Relaxed structures from a DFT study of interstitial H near the interface of SiO2 on Si(001) (model 3)

They can include metastable forms and reference structures, such as a clean host or a free molecule. Learned potentials proposed many of the starting structures, and made any amorphous part.

A periodic cell (H7O69Si133, net moment 1 μB), relaxed in r2SCAN:
209
Lattice="10.8886 0 0 0 10.8886 0 0.5359 0.1607 30.0152" pbc="T T T"
O 8.32 2.695 0.248
O 2.832 8.169 0.192
Si 1.258 1.244 0.634
Si 1.655 7.105 0.619
Si 4.007 9.247 0.615
Si 7.231 1.545 0.701
Si 4.427 4.062 0.725
Si 9.114 9.092 0.699
Si 9.454 3.767 0.775
Si 7.438 7.355 0.753
Si 2.85 0.018 1.894
Si 2.848 5.426 1.881
Si 8.333 5.503 1.945
Si 0.079 8.225 1.971
Si 5.598 8.166 1.998
Si 0.08 2.617 2.13
Si 5.687 2.697 2.108
Si 8.289 10.835 2.072
Si 4.216 1.334 3.328
Si 1.503 4.08 3.309
Si 4.229 6.753 3.3
Si 1.477 9.576 3.308
Si 6.998 4.146 3.381
Si 9.715 6.782 3.359
Si 6.857 9.559 3.414
Si 9.64 1.274 3.463
Si 2.856 8.163 4.648
Si 2.863 2.723 4.689
Si 0.172 5.428 4.727
Si 5.579 5.449 4.736
Si 8.294 8.158 4.697
Si 8.312 2.732 4.754
Si 0.155 10.853 4.788
Si 5.534 10.908 4.778
Si 1.505 1.371 6.081
Si 6.926 1.386 6.097
Si 4.221 4.078 6.07
Si 9.694 4.074 6.092
Si 1.524 6.812 6.058
Si 6.942 6.817 6.083
Si 4.182 9.509 6.077
Si 9.65 9.497 6.093
Si 8.312 5.439 7.432
Si 2.874 5.453 7.443
Si 0.143 8.146 7.437
Si 5.569 8.175 7.447
Si 2.844 10.886 7.445
Si 8.299 10.895 7.446
Si 0.15 2.715 7.468
Si 5.577 2.741 7.458
Si 4.208 1.374 8.783
Si 9.661 1.359 8.823
Si 1.518 4.081 8.803
Si 6.954 4.094 8.808
Si 4.228 6.812 8.822
Si 9.676 6.788 8.792
Si 1.481 9.525 8.799
Si 6.923 9.548 8.804
Si 8.297 8.154 10.125
Si 2.883 2.73 10.175
Si 8.3 2.733 10.19
Si 11.037 5.427 10.156
Si 5.606 5.453 10.179
Si 2.85 8.185 10.174
Si 5.557 10.932 10.155
Si 11.024 10.878 10.181
Si 1.523 1.358 11.517
Si 6.887 1.404 11.539
Si 4.256 4.092 11.541
Si 9.684 4.093 11.542
Si 1.509 6.777 11.512
Si 6.969 6.816 11.535
Si 9.632 9.499 11.495
Si 4.199 9.589 11.518
Si 10.97 8.09 12.833
Si 5.584 8.225 12.818
Si 8.221 10.851 12.808
Si 11.065 2.716 12.865
Si 2.916 5.461 12.89
Si 8.332 5.457 12.925
Si 2.86 10.927 12.947
Si 5.582 2.781 12.989
Si 9.598 1.325 14.07
Si 1.443 9.438 14.127
Si 1.569 4.071 14.223
Si 4.281 6.9 14.209
Si 6.894 9.532 14.249
Si 9.673 6.797 14.334
Si 4.219 1.414 14.37
Si 6.981 4.17 14.355
Si 10.899 10.766 15.378
Si 2.823 8.187 15.535
Si 8.391 2.687 15.55
Si 11.113 5.4 15.602
Si 8.274 8.21 15.633
Si 3.077 2.996 15.73
Si 5.775 5.784 15.653
Si 5.589 10.904 15.674
O 1.095 0.91 16.046
Si 10.14 3.646 16.793
Si 7.269 1.151 16.928
Si 4.231 4.646 16.866
Si 1.796 6.577 16.912
Si 4.013 9.644 16.903
Si 9.422 9.771 16.899
Si 0.869 2.013 17.217
O 2.381 2.617 17.217
Si 6.917 7.16 17.244
O 3.022 5.616 17.424
O 8.36 10.914 17.42
H 3.094 10.59 17.594
O 5.013 3.996 18.128
O 6.728 1.976 18.219
H 9.77 4.017 18.17
O 1.084 7.219 18.223
O 10.009 9 18.212
Si 5.395 8.569 18.413
O 0.392 1.206 18.522
O 7.575 4.436 18.785
Si 6.319 3.403 18.87
O 9.561 6.444 18.913
Si 10.615 7.688 18.964
Si 7.988 5.999 19.068
O 6.013 9.862 19.23
O 4.797 7.547 19.551
Si 10.965 1.259 20.111
O 9.361 1.203 20.377
O 5.883 3.16 20.384
O 11.002 8.153 20.456
O 0.713 2.633 20.647
O 7.661 6.252 20.631
O 4.678 0.837 20.722
Si 5.683 10.461 20.719
O 0.722 10.792 20.733
O 3.292 3.023 20.975
Si 4.74 2.38 21.23
Si 4.597 7.714 21.17
O 7.065 10.991 21.331
O 1.626 5.006 21.427
Si 10.92 9.477 21.399
O 3.068 7.312 21.507
O 4.956 9.257 21.529
Si 8.628 0.363 21.58
Si 1.82 3.383 21.558
O 9.351 9.799 21.638
O 5.571 6.747 22.006
Si 7.042 6.088 22.131
Si 2.349 6.126 22.353
O 6.948 4.547 22.622
O 5.203 2.535 22.768
O 0.775 9.197 22.787
O 8.841 1.21 22.918
O 1.582 2.829 23.051
O 3.512 5.328 23.147
O 7.931 6.898 23.187
O 1.33 6.743 23.436
Si 6.213 3.489 23.621
H 2.015 3.239 23.808
Si 0.665 8.118 23.984
Si 8.242 1.274 24.433
O 7.227 2.56 24.445
O 10.038 7.842 24.378
Si 8.556 7.274 24.638
O 5.349 4.348 24.697
Si 3.953 5.152 24.683
H 5.536 9.964 24.755
O 7.649 10.771 24.852
O 2.756 4.23 25.298
O 1.436 8.702 25.257
O 9.492 1.674 25.383
O 4.075 6.554 25.441
O 7.679 8.342 25.41
O 8.736 5.871 25.486
Si 6.634 9.627 25.695
H 3.017 10.468 26.131
O 0.763 2.819 26.257
O 5.525 8.553 26.533
Si 2.154 9.357 26.541
Si 2.04 3.701 26.635
Si 10.153 2.349 26.652
Si 4.426 7.471 26.753
Si 8.923 5.279 26.969
O 9.317 3.697 27.056
O 3.023 8.169 27.24
O 6.906 10.446 27.177
O 3.085 2.772 27.42
O 1.631 4.969 27.546
O 5.545 3.846 27.588
O 1.024 9.961 27.558
O 10.118 6.114 27.736
O 7.539 5.524 27.773
O 10.296 1.233 27.853
O 4.938 6.403 27.89
O 5.031 1.249 27.987
Si 4.507 2.744 28.152
Si 6.023 5.267 28.221
Si 6.142 0.154 28.421
Si 0.535 5.596 28.536
Si 10.936 10.789 28.529
O 9.825 9.758 29.152
H 7.629 7.297 29.349
O 5.332 9.945 29.328
O 7.173 0.958 29.415
O 1.293 6.759 29.37
H 2.268 2.294 29.595
O 10.915 4.439 29.558
O 4.275 3.151 29.719
O 0.831 0.314 29.903
O 5.998 5.138 29.861

A periodic cell (H7O69Si133, charge -1), relaxed in r2SCAN:
209
Lattice="10.8886 0 0 0 10.8886 0 0.5359 0.1607 30.0152" pbc="T T T"
O 2.784 8.204 0.168
O 8.295 2.721 0.254
Si 4.391 4.121 0.643
Si 1.629 7.107 0.6
Si 3.893 9.336 0.631
Si 1.276 1.301 0.704
Si 7.444 7.402 0.738
Si 9.133 9.132 0.717
Si 7.221 1.592 0.794
Si 9.421 3.792 0.809
Si 2.8 5.421 1.845
Si 8.309 5.54 1.946
Si 5.564 8.224 1.92
Si 2.802 0.047 1.984
Si 0.07 8.225 1.962
Si 5.656 2.792 2.081
Si 8.285 10.86 2.092
Si 10.908 2.624 2.164
Si 4.21 6.775 3.249
Si 4.212 1.391 3.336
Si 1.473 4.087 3.312
Si 6.978 4.187 3.398
Si 9.698 6.8 3.366
Si 1.434 9.575 3.351
Si 6.828 9.57 3.397
Si 9.616 1.276 3.516
Si 2.841 8.159 4.629
Si 2.839 2.744 4.692
Si 0.148 5.437 4.725
Si 5.546 5.484 4.718
Si 8.264 8.171 4.683
Si 5.521 0.041 4.761
Si 8.28 2.748 4.755
Si 0.127 10.854 4.818
Si 1.492 1.377 6.092
Si 6.905 1.395 6.104
Si 4.2 4.099 6.068
Si 9.673 4.079 6.095
Si 1.51 6.814 6.056
Si 6.919 6.828 6.081
Si 4.165 9.517 6.06
Si 9.615 9.495 6.106
Si 5.55 2.747 7.448
Si 8.287 5.441 7.424
Si 2.852 5.456 7.441
Si 11.008 8.142 7.427
Si 5.549 8.185 7.436
Si 2.83 10.883 7.437
Si 8.273 10.897 7.447
Si 11.018 2.716 7.464
Si 4.193 1.368 8.781
Si 9.643 1.353 8.825
Si 1.5 4.077 8.803
Si 6.935 4.088 8.804
Si 4.212 6.812 8.818
Si 9.66 6.78 8.789
Si 1.463 9.517 8.793
Si 6.903 9.546 8.807
Si 8.28 8.145 10.116
Si 2.864 2.718 10.166
Si 8.279 2.722 10.184
Si 5.586 5.443 10.169
Si 11.017 5.417 10.152
Si 2.831 8.175 10.166
Si 5.539 10.925 10.154
Si 11.007 10.865 10.172
Si 1.509 1.34 11.511
Si 6.874 1.386 11.545
Si 4.241 4.073 11.536
Si 9.669 4.074 11.537
Si 1.496 6.76 11.51
Si 6.956 6.799 11.525
Si 9.619 9.481 11.491
Si 4.182 9.574 11.514
Si 10.958 8.072 12.827
Si 5.57 8.204 12.803
Si 8.214 10.83 12.81
Si 11.05 2.692 12.854
Si 2.9 5.435 12.886
Si 8.316 5.434 12.914
Si 2.843 10.908 12.941
Si 5.559 2.756 12.988
Si 9.601 1.298 14.075
Si 1.429 9.419 14.127
Si 1.556 4.033 14.22
Si 4.275 6.872 14.197
Si 6.881 9.5 14.241
Si 6.968 4.14 14.346
Si 9.666 6.764 14.321
Si 4.198 1.383 14.379
Si 10.884 10.729 15.392
Si 8.374 2.653 15.541
Si 2.813 8.153 15.519
Si 11.096 5.357 15.591
Si 5.761 5.745 15.643
Si 8.258 8.162 15.616
Si 3.038 2.948 15.748
Si 5.572 10.862 15.67
O 1.064 0.83 16.145
Si 10.118 3.605 16.792
Si 4.215 4.603 16.85
Si 7.256 1.108 16.914
Si 1.788 6.535 16.882
Si 4.009 9.585 16.907
Si 9.396 9.717 16.886
O 2.34 2.584 17.242
Si 6.93 7.101 17.237
Si 0.829 1.969 17.276
O 3.015 5.583 17.411
O 8.346 10.871 17.418
H 3.102 10.526 17.622
O 5.003 3.958 18.113
O 6.72 1.935 18.208
H 9.736 3.992 18.161
O 1.077 7.178 18.191
O 9.991 8.946 18.198
Si 5.428 8.518 18.392
O 0.335 1.213 18.612
O 7.554 4.389 18.809
Si 6.299 3.356 18.861
O 9.561 6.384 18.895
Si 10.609 7.631 18.936
Si 7.987 5.949 19.092
O 6.003 9.836 19.209
O 4.909 7.473 19.547
Si 10.905 1.23 20.205
O 5.835 3.084 20.361
O 11.026 8.08 20.425
O 9.307 1.228 20.528
O 4.585 0.78 20.676
O 0.666 2.592 20.75
O 7.707 6.195 20.662
Si 5.623 10.431 20.685
O 0.625 10.734 20.81
O 3.247 2.992 20.957
Si 4.684 2.319 21.198
Si 4.675 7.645 21.159
O 6.967 0.136 21.33
O 3.147 7.205 21.43
Si 10.795 9.376 21.375
O 9.2 9.662 21.382
O 1.602 4.974 21.487
O 4.941 9.212 21.507
Si 8.543 0.236 21.585
Si 1.803 3.352 21.607
O 5.652 6.74 22.051
Si 7.11 6.02 22.184
Si 2.421 6.085 22.346
O 6.903 4.442 22.548
O 5.153 2.444 22.739
O 0.468 9.086 22.834
O 8.782 0.785 23.074
O 1.631 2.787 23.104
O 3.567 5.236 23.117
O 8.007 6.684 23.295
O 1.537 6.803 23.461
Si 6.186 3.404 23.561
H 2.039 3.239 23.851
H 8.621 8.752 23.874
Si 0.731 8.072 24.068
O 7.206 2.443 24.355
Si 8.113 1.111 24.508
O 5.353 4.241 24.676
Si 3.986 5.088 24.664
Si 8.683 7.458 24.658
O 10.343 7.479 24.789
O 7.224 10.747 25.03
O 1.627 8.904 25.12
O 2.763 4.224 25.311
O 4.146 6.527 25.363
O 9.338 1.452 25.506
O 8.607 5.907 25.524
O 5.44 8.842 25.79
O 7.946 8.262 25.99
Si 6.929 9.494 26.039
O 0.76 2.716 26.138
H 3.041 10.707 26.16
Si 4.568 7.648 26.459
Si 2.251 9.511 26.47
Si 10.146 2.288 26.618
Si 2.021 3.603 26.605
O 9.362 3.666 26.948
Si 8.927 5.265 26.928
O 3.235 8.347 27.079
O 3.088 2.657 27.368
O 5.261 4.19 27.447
O 1.083 9.958 27.521
O 6.902 10.19 27.522
O 1.605 4.823 27.57
O 5.396 6.853 27.616
O 5.352 1.479 27.741
O 10.138 6.062 27.721
O 10.36 1.235 27.861
O 7.609 5.326 27.895
Si 4.549 2.85 28.021
Si 6.036 5.458 28.131
Si 6.099 0.262 28.516
Si 0.536 5.548 28.535
Si 11.029 10.799 28.529
O 9.917 9.792 29.173
O 1.342 6.732 29.303
H 7.698 7.317 29.323
O 5.006 10.254 29.321
O 7.134 0.956 29.542
O 4.414 3.113 29.621
O 10.916 4.446 29.61
O 5.769 5.36 29.747
O 0.985 0.357 29.841
H 2.358 2.433 29.774

A periodic cell (H7O69Si133, charge -1), relaxed in r2SCAN:
209
Lattice="10.8886 0 0 0 10.8886 0 0.5359 0.1607 30.0152" pbc="T T T"
O 8.336 2.692 0.238
O 2.836 8.182 0.162
Si 4.415 4.084 0.625
Si 1.684 7.085 0.602
Si 3.959 9.307 0.613
Si 1.298 1.269 0.69
Si 9.162 9.085 0.735
Si 7.268 1.542 0.752
Si 9.451 3.759 0.828
Si 7.469 7.369 0.759
Si 2.838 5.393 1.844
Si 5.595 8.2 1.937
Si 2.846 0.028 1.951
Si 5.692 2.751 2.043
Si 8.336 5.508 1.956
Si 0.11 8.193 1.96
Si 8.317 10.832 2.087
Si 0.057 2.594 2.167
Si 4.237 1.379 3.319
Si 1.496 4.075 3.311
Si 4.234 6.755 3.254
Si 1.469 9.564 3.333
Si 6.992 4.155 3.386
Si 9.723 6.783 3.368
Si 6.853 9.561 3.401
Si 9.639 1.256 3.514
Si 2.862 8.15 4.624
Si 2.866 2.734 4.685
Si 8.301 2.734 4.749
Si 0.171 5.426 4.726
Si 5.569 5.463 4.714
Si 8.289 8.163 4.684
Si 5.541 0.038 4.755
Si 0.156 10.84 4.809
Si 1.508 1.376 6.085
Si 6.919 1.394 6.101
Si 4.214 4.096 6.07
Si 9.685 4.076 6.091
Si 1.524 6.815 6.054
Si 6.934 6.823 6.075
Si 4.179 9.519 6.052
Si 9.636 9.494 6.106
Si 5.567 2.75 7.449
Si 8.302 5.444 7.422
Si 2.865 5.462 7.439
Si 0.135 8.144 7.43
Si 5.56 8.191 7.427
Si 2.844 10.886 7.432
Si 8.289 10.903 7.444
Si 0.143 2.72 7.458
Si 4.2 1.379 8.777
Si 9.65 1.37 8.822
Si 1.503 4.091 8.801
Si 6.943 4.103 8.806
Si 4.216 6.833 8.813
Si 9.667 6.789 8.789
Si 1.473 9.53 8.792
Si 6.907 9.558 8.8
Si 8.282 8.161 10.107
Si 2.871 2.739 10.158
Si 8.287 2.742 10.189
Si 11.021 5.433 10.158
Si 5.593 5.473 10.161
Si 2.834 8.193 10.174
Si 5.54 10.938 10.152
Si 11.015 10.886 10.166
Si 1.512 1.368 11.504
Si 6.865 1.414 11.54
Si 4.235 4.116 11.52
Si 1.486 6.788 11.523
Si 6.954 6.831 11.527
Si 9.616 9.507 11.475
Si 4.181 9.597 11.524
Si 9.668 4.102 11.551
Si 10.934 8.105 12.831
Si 5.57 8.231 12.819
Si 8.207 10.852 12.79
Si 11.06 2.72 12.856
Si 2.898 5.467 12.892
Si 8.309 5.476 12.923
Si 2.838 10.943 12.941
Si 5.554 2.815 12.967
Si 9.592 1.32 14.045
Si 1.407 9.456 14.121
Si 1.554 4.072 14.234
Si 4.274 6.897 14.215
Si 6.891 9.538 14.246
Si 4.189 1.461 14.349
Si 9.632 6.821 14.347
Si 6.95 4.19 14.35
Si 10.854 10.764 15.391
Si 8.387 2.702 15.495
Si 2.8 8.201 15.502
Si 5.599 0.088 15.605
Si 11.085 5.414 15.585
Si 5.749 5.78 15.692
Si 8.212 8.199 15.684
Si 3.038 2.996 15.776
O 1.01 0.926 16.093
Si 10.083 3.68 16.79
Si 3.983 9.752 16.764
Si 7.264 1.209 16.898
Si 4.2 4.647 16.914
Si 1.767 6.595 16.889
Si 9.368 9.777 16.92
Si 0.789 2.03 17.26
O 2.312 2.615 17.252
Si 6.853 7.158 17.326
O 2.969 5.618 17.419
O 8.323 10.951 17.423
H 3.062 10.69 17.462
H 9.594 4.067 18.125
O 6.75 2.101 18.15
O 4.966 4.056 18.22
O 1.012 7.234 18.171
Si 5.26 8.639 18.287
O 9.955 9.029 18.253
O 11.182 1.225 18.569
Si 6.274 3.437 18.945
O 9.494 6.455 18.905
O 7.484 4.516 19.036
Si 10.559 7.678 18.952
O 5.916 9.845 19.207
Si 7.925 6.085 19.291
O 4.352 7.712 19.275
Si 10.898 1.188 20.163
O 5.821 2.94 20.389
O 11.013 8.084 20.444
O 9.303 1.113 20.494
O 0.679 10.714 20.74
O 0.647 2.537 20.75
O 7.806 6.462 20.842
Si 5.63 10.272 20.758
O 4.62 0.639 20.927
Si 4.481 7.508 20.894
O 3.245 2.844 21.049
O 5.462 6.303 21.211
Si 4.707 2.222 21.302
O 2.976 7.21 21.432
Si 10.915 9.379 21.406
O 7.027 10.788 21.365
O 1.609 4.876 21.488
O 5.012 8.958 21.48
Si 8.573 0.192 21.629
Si 1.79 3.258 21.631
O 9.345 9.664 21.673
Si 2.352 6.036 22.341
Si 6.859 6.236 22.287
O 6.926 4.592 22.648
O 5.219 2.482 22.814
O 0.767 9.112 22.8
O 8.726 0.937 23.047
O 1.562 2.73 23.138
O 3.546 5.282 23.136
O 8.194 6.865 23.216
H 5.962 6.849 23.334
O 1.382 6.668 23.468
Si 6.212 3.517 23.599
H 2 3.183 23.867
Si 0.775 8.06 24.022
O 7.235 2.573 24.446
Si 8.083 1.205 24.496
O 10.218 7.776 24.628
O 5.327 4.288 24.729
Si 3.949 5.104 24.675
Si 8.718 7.183 24.676
O 7.174 10.802 24.925
O 1.66 8.711 25.197
O 2.735 4.194 25.296
O 4.029 6.519 25.439
O 9.325 1.415 25.522
O 8.749 5.792 25.555
O 7.936 8.322 25.578
O 5.431 8.814 25.746
Si 6.899 9.514 25.883
H 2.992 10.663 26.081
O 0.784 2.648 26.169
Si 4.576 7.633 26.469
Si 2.268 9.454 26.486
Si 10.173 2.205 26.636
Si 2.058 3.539 26.601
O 9.398 3.582 27.015
Si 9.003 5.164 27.006
O 3.307 8.38 27.159
O 3.161 2.597 27.318
O 5.337 4.133 27.444
O 6.965 10.134 27.406
O 1.102 9.903 27.533
O 1.662 4.738 27.606
O 5.473 6.824 27.568
O 5.415 1.421 27.734
O 10.214 6.003 27.725
O 10.369 1.152 27.868
O 7.655 5.317 27.889
Si 4.607 2.794 28.002
Si 6.071 5.423 28.119
Si 6.192 0.191 28.462
Si 11.047 10.73 28.549
Si 0.613 5.497 28.562
O 9.937 9.717 29.178
O 1.413 6.7 29.293
H 7.713 7.301 29.342
O 5.129 10.168 29.29
O 7.247 0.885 29.472
O 4.435 3.078 29.597
O 10.956 4.427 29.64
H 2.349 2.385 29.721
O 5.787 5.335 29.728
O 0.991 0.305 29.86

A periodic cell (H7O69Si133, charge -1), relaxed in r2SCAN:
209
Lattice="10.8886 0 0 0 10.8886 0 0.5359 0.1607 30.0152" pbc="T T T"
O 8.33 2.714 0.247
O 2.828 8.2 0.169
Si 4.415 4.115 0.616
Si 1.675 7.107 0.616
Si 3.941 9.327 0.64
Si 1.305 1.284 0.713
Si 9.156 9.111 0.733
Si 7.26 1.569 0.769
Si 9.448 3.782 0.829
Si 7.466 7.388 0.759
Si 2.834 5.41 1.845
Si 5.592 8.213 1.941
Si 2.838 0.039 1.984
Si 5.683 2.777 2.049
Si 8.332 5.526 1.961
Si 0.1 8.213 1.968
Si 8.311 10.849 2.093
Si 0.055 2.616 2.17
Si 4.239 1.392 3.33
Si 1.5 4.085 3.316
Si 4.234 6.763 3.259
Si 6.991 4.168 3.393
Si 9.722 6.793 3.373
Si 1.46 9.57 3.352
Si 6.853 9.568 3.408
Si 9.641 1.267 3.516
Si 2.859 8.15 4.632
Si 2.863 2.738 4.693
Si 0.17 5.431 4.73
Si 5.566 5.468 4.721
Si 8.286 8.166 4.69
Si 5.54 0.04 4.763
Si 8.298 2.738 4.753
Si 0.148 10.847 4.82
Si 1.508 1.374 6.093
Si 6.922 1.392 6.107
Si 4.215 4.094 6.075
Si 9.686 4.074 6.094
Si 1.526 6.811 6.061
Si 6.935 6.821 6.082
Si 4.179 9.515 6.058
Si 9.634 9.493 6.112
Si 8.301 5.436 7.426
Si 2.864 5.453 7.445
Si 0.134 8.137 7.432
Si 5.559 8.181 7.434
Si 2.841 10.877 7.439
Si 0.14 2.713 7.464
Si 5.565 2.743 7.453
Si 8.286 10.894 7.451
Si 4.202 1.365 8.781
Si 9.651 1.355 8.828
Si 1.506 4.077 8.804
Si 6.946 4.087 8.809
Si 4.22 6.813 8.821
Si 9.67 6.777 8.79
Si 1.473 9.514 8.797
Si 6.908 9.544 8.805
Si 8.283 8.143 10.11
Si 2.867 2.715 10.161
Si 8.284 2.721 10.194
Si 5.592 5.444 10.171
Si 11.024 5.415 10.157
Si 2.837 8.174 10.175
Si 5.543 10.923 10.156
Si 11.012 10.864 10.171
Si 1.511 1.339 11.508
Si 4.241 4.07 11.529
Si 9.674 4.075 11.545
Si 1.495 6.763 11.52
Si 6.961 6.803 11.524
Si 9.611 9.486 11.485
Si 4.186 9.577 11.523
Si 6.871 1.386 11.553
Si 10.943 8.081 12.822
Si 5.583 8.211 12.807
Si 8.21 10.829 12.814
Si 11.051 2.685 12.856
Si 2.903 5.426 12.883
Si 8.314 5.439 12.916
Si 2.841 10.914 12.945
Si 5.548 2.757 12.993
Si 9.595 1.295 14.079
Si 1.407 9.434 14.118
Si 1.56 4.02 14.219
Si 4.286 6.866 14.18
Si 6.963 4.14 14.341
Si 9.651 6.781 14.324
Si 6.882 9.51 14.262
Si 4.185 1.39 14.395
Si 10.872 10.738 15.416
Si 8.362 2.652 15.537
Si 2.797 8.143 15.461
Si 11.084 5.353 15.555
Si 5.764 5.742 15.642
Si 8.254 8.177 15.651
Si 5.562 10.875 15.685
Si 3.014 2.939 15.788
O 1.034 0.866 16.153
Si 10.094 3.634 16.78
Si 1.781 6.528 16.824
Si 7.243 1.131 16.946
Si 4.215 4.606 16.852
Si 3.962 9.577 16.852
Si 9.391 9.738 16.932
Si 0.777 1.985 17.309
O 2.298 2.595 17.275
Si 6.907 7.11 17.261
O 3.01 5.597 17.381
O 8.322 10.884 17.433
H 3.044 10.507 17.566
O 5.023 4.022 18.13
H 9.673 4.071 18.12
O 1.049 7.184 18.103
O 6.728 2.007 18.214
O 9.993 8.975 18.242
Si 5.334 8.51 18.363
O 11.087 1.237 18.603
Si 6.303 3.409 18.903
O 7.553 4.455 18.918
O 9.572 6.441 18.982
Si 10.655 7.664 18.951
Si 7.995 6.018 19.147
O 5.865 9.862 19.123
O 4.787 7.496 19.536
Si 10.842 1.192 20.237
O 5.795 3.149 20.389
O 0.367 8.092 20.381
Si 5.641 10.487 20.624
O 4.564 0.813 20.712
O 9.34 1.015 20.703
O 0.635 2.599 20.693
O 7.701 6.331 20.719
O 0.827 10.77 20.707
O 7.03 0.25 21.014
O 3.228 2.999 21.049
Si 4.592 7.717 21.145
Si 4.679 2.342 21.233
Si 11.044 9.422 21.311
O 1.581 4.996 21.385
O 9.464 9.549 21.443
O 3.067 7.3 21.497
O 4.972 9.255 21.478
Si 1.736 3.365 21.569
Si 8.441 10.813 21.836
O 5.534 6.742 22.017
Si 7.013 6.124 22.179
Si 2.338 6.097 22.299
O 6.953 4.56 22.608
O 5.206 2.501 22.765
O 0.858 9.172 22.751
H 7.693 9.842 22.755
O 8.796 0.958 23.109
O 1.476 2.896 23.094
O 3.479 5.261 23.096
O 1.361 6.703 23.432
O 7.758 6.925 23.369
Si 6.207 3.488 23.579
H 1.962 3.312 23.811
Si 0.696 8.092 23.925
O 10.052 7.79 24.262
O 7.229 2.598 24.448
Si 8.111 1.231 24.514
Si 3.934 5.134 24.626
O 5.337 4.354 24.65
Si 8.615 7.257 24.689
O 7.152 10.903 25.05
O 2.755 4.243 25.315
O 4.068 6.585 25.318
O 1.392 8.639 25.268
O 8.772 5.865 25.538
O 9.309 1.471 25.592
O 7.966 8.396 25.655
O 5.446 8.844 25.731
Si 6.892 9.579 25.93
H 2.863 10.615 25.873
O 0.779 2.705 26.175
Si 4.554 7.67 26.414
Si 2.166 9.449 26.424
Si 2.057 3.585 26.608
Si 10.174 2.266 26.67
O 9.403 3.657 27.03
Si 9 5.231 27.002
O 3.257 8.403 27.062
O 3.149 2.632 27.324
O 5.339 4.146 27.419
O 5.401 6.835 27.535
O 1.111 9.974 27.547
O 6.929 10.117 27.48
O 1.655 4.789 27.605
O 5.398 1.436 27.736
O 10.205 6.068 27.73
O 7.628 5.396 27.841
O 10.394 1.231 27.918
Si 4.602 2.816 27.997
Si 6.042 5.455 28.092
Si 6.164 0.217 28.495
Si 0.601 5.538 28.565
Si 11.049 10.783 28.57
O 9.935 9.759 29.179
O 1.401 6.734 29.304
H 7.707 7.314 29.344
O 5.086 10.221 29.328
O 7.224 0.921 29.491
O 4.438 3.108 29.589
O 10.938 4.458 29.63
H 2.37 2.384 29.736
O 5.777 5.363 29.703
O 0.99 0.318 29.896
